Relaxed surfaces of CuGaS2 (I-42d)

Miller indices refer to the conventional cell with roughly a = 5.3 Å, c = 10.5 Å. A slab's termination, or an adsorbate's site, needn't be the most stable one. Unless it was free, the lattice is the bulk crystal's, which may come from another functional.

A (110) slab (6 Cu, 6 Ga and 12 S atoms), relaxed in r2SCAN+rVV10:
24
Lattice="6.4405 0 0 -2.0841 6.094 0 0 0 23.5087" pbc="T T F"
S 3.296 2.305 6.719
S -1.023 5.357 7.071
Ga 2.979 0.337 7.567
Cu 5.116 3.176 7.584
Cu 2.364 2.86 8.718
S 2.222 5.215 8.928
Ga 4.345 6.05 8.945
S 0.124 2.248 8.994
S 3.313 2.259 10.765
S -1.008 5.311 10.842
Cu 1.154 6.055 10.778
Ga -0.966 3.022 10.86
Ga 2.255 3.022 12.649
S 0.093 2.259 12.743
S 2.213 5.311 12.667
Cu -2.067 6.055 12.731
S 3.344 2.248 14.514
S -0.999 5.215 14.581
Ga 1.125 6.05 14.564
Cu -0.856 2.86 14.79
Ga 6.199 0.337 15.942
Cu 1.896 3.176 15.925
S 2.198 5.357 16.438
S 0.076 2.305 16.79

A (101) slab (6 Cu, 6 Ga and 12 S atoms), relaxed in r2SCAN+rVV10 with the first 8 atoms held:
24
Lattice="5.297 0 0 -2.6485 5.8708 0 0 0 27.7341" pbc="T T F"
Cu 2.648 3.481 11.797
S 1.328 1.715 12.388
Cu 0 5.819 12.979
S -1.324 4.054 13.567
Ga 0 2.286 14.161
S 3.969 0.52 14.752
Ga 2.648 4.624 15.343
S 1.324 2.856 15.937
S 1.005 4.002 7.379
Cu 2.583 5.313 7.881
Cu 2.364 2.713 8.578
S 1.408 0.63 8.863
Ga 0.099 4.652 9.333
S -1.292 2.932 10.038
Ga -0.006 1.126 10.624
S 1.317 5.24 11.209
Cu 2.641 1.079 16.547
S -1.336 5.179 17.125
Cu 0.072 3.476 17.763
S 4.053 1.66 18.239
Ga 2.658 5.69 18.963
Ga 2.287 2.063 19.534
S 1.272 4.028 19.625
S 1.326 0.46 20.65

A (102) slab (12 Cu, 12 Ga and 24 S atoms), relaxed in r2SCAN+rVV10:
48
Lattice="5.297 0 0 0 14.9009 0 0 0 23.4574" pbc="T T F"
S 1.287 11.169 6.733
S 1.263 7.442 6.9
S 1.389 14.871 6.871
S 1.325 3.675 7.067
Cu 2.277 9.341 7.5
Ga 2.278 12.896 7.542
Cu 2.314 5.621 7.569
Ga 2.338 1.805 7.69
Ga 0.126 7.489 8.784
Cu 0.264 11.14 8.765
Cu 0.143 14.834 8.819
S 4.047 9.354 8.895
S 4.044 12.993 8.946
S 4.128 1.816 8.997
Ga 0.035 3.824 8.953
S 4.018 5.636 8.974
Ga 2.72 9.257 10.749
S 1.423 14.842 10.743
Cu 2.71 1.846 10.794
S 1.374 3.695 10.811
Cu 2.665 5.594 10.814
S 1.336 7.45 10.783
S 1.382 11.154 10.781
Ga 2.757 12.969 10.854
Ga 0.108 0.008 12.603
Cu 0.016 7.383 12.643
S 4.022 9.282 12.646
S 4.03 1.823 12.677
Ga 0.072 3.72 12.708
S 3.984 5.527 12.674
Cu 0.061 11.131 12.664
S 4.071 13.036 12.714
S 1.369 7.342 14.483
Ga 2.683 9.153 14.504
S 1.479 11.161 14.46
S 1.395 14.886 14.511
S 1.398 3.623 14.562
Cu 2.791 13.044 14.639
Cu 2.912 1.837 14.692
Ga 2.775 5.489 14.673
Ga 4.987 11.172 15.767
Ga 4.926 0.082 15.915
Cu 4.963 7.356 15.889
Cu 4.926 3.636 15.957
S 3.974 9.302 16.39
S 3.912 5.535 16.558
S 4.037 13.007 16.586
S 3.936 1.808 16.725

A (111) slab (12 Cu, 12 Ga and 24 S atoms), relaxed in r2SCAN+rVV10 with the first 20 atoms held:
48
Lattice="7.491 0 0 -3.7455 11.1281 0 0 0 24.2824" pbc="T T F"
Cu 0 6.194 10.158
Ga 3.746 6.194 10.158
S -0.002 1.863 10.602
S 3.748 1.865 10.597
Ga 1.873 3.097 11.04
Cu 5.618 3.097 11.04
S -1.875 9.896 11.479
S 1.875 9.894 11.483
Cu 0 0 11.922
Ga 3.746 0 11.922
S 0.002 6.798 12.36
S 3.743 6.797 12.365
Ga -1.873 8.031 12.804
Cu 1.873 8.031 12.804
S 1.875 3.699 13.247
S 5.616 3.701 13.242
Ga 0 4.934 13.685
Cu 3.746 4.934 13.685
S 0.002 0.604 14.124
S 3.743 0.602 14.129
S 3.696 3.016 6.889
S -0.015 2.94 7.078
Ga 5.521 3.664 7.862
Cu 1.898 3.775 7.875
S -1.781 11.018 7.93
S 1.896 11.063 7.958
Cu 3.751 1.206 8.297
Ga 0.099 1.023 8.389
S 0.03 7.951 8.74
S 3.761 8 8.815
Cu -1.784 9.18 9.206
Ga 1.826 9.184 9.231
S 1.855 4.97 9.739
S 5.626 4.953 9.729
Ga 5.621 1.833 14.586
Cu 1.89 1.915 14.759
Cu 0.004 9.672 14.911
Ga 3.551 9.658 14.866
S 1.784 8.432 15.142
S -1.948 8.583 15.066
Cu -2.062 6.432 15.742
S -0.07 5.506 15.875
S 3.495 5.466 15.953
Ga 3.541 3.35 16.598
Cu -0.011 3.412 16.6
S 5.525 2.276 16.797
S 1.759 2.168 17.022
Ga 1.694 6.764 17.237
